Relaxed surfaces of Ga2Ti8N4Sb3 (R3)

Miller indices refer to the conventional cell with roughly a = 6.0 Å, c = 51.0 Å. A slab's termination, or an adsorbate's site, needn't be the most stable one. Unless it was free, the lattice is the bulk crystal's, which may come from another functional.

A (0001) slab (4 Ga, 8 N, 6 Sb and 16 Ti atoms), relaxed in PBEsol with the first 12 atoms held:
34
Lattice="5.9812 0 0 -2.9906 5.1798 0 0 0 28.2088" pbc="T T F"
Ti 0 0 11.945
Ti -1.495 2.595 11.959
Ti 1.491 2.587 11.959
Ti 0.004 5.177 11.959
Ga -0.001 1.718 14.106
Ga 2.991 1.727 14.106
Ga -1.503 4.322 14.106
Ga 1.503 4.321 14.106
Ti 0 0 16.266
Ti -1.492 2.587 16.253
Ti 1.496 2.594 16.253
Ti -0.004 5.178 16.253
Sb 2.477 0.051 7.353
Sb 4.699 2.12 7.353
Sb 1.796 3.009 7.353
Ti 0.053 1.718 9.68
Ti 2.991 1.727 9.685
Ti -1.529 4.274 9.68
Ti 1.476 4.367 9.68
N 1.513 0.845 10.824
N 4.493 0.888 10.824
N 2.965 3.447 10.824
N 0 3.453 10.788
N 4.468 0.844 17.388
N 1.488 0.888 17.388
N 3.016 3.447 17.388
N 0 3.453 17.422
Ti -0.054 1.718 18.532
Ti 2.991 1.727 18.527
Ti 1.53 4.274 18.532
Ti -1.476 4.367 18.532
Sb 3.505 0.052 20.859
Sb 1.283 2.118 20.859
Sb 4.184 3.01 20.859
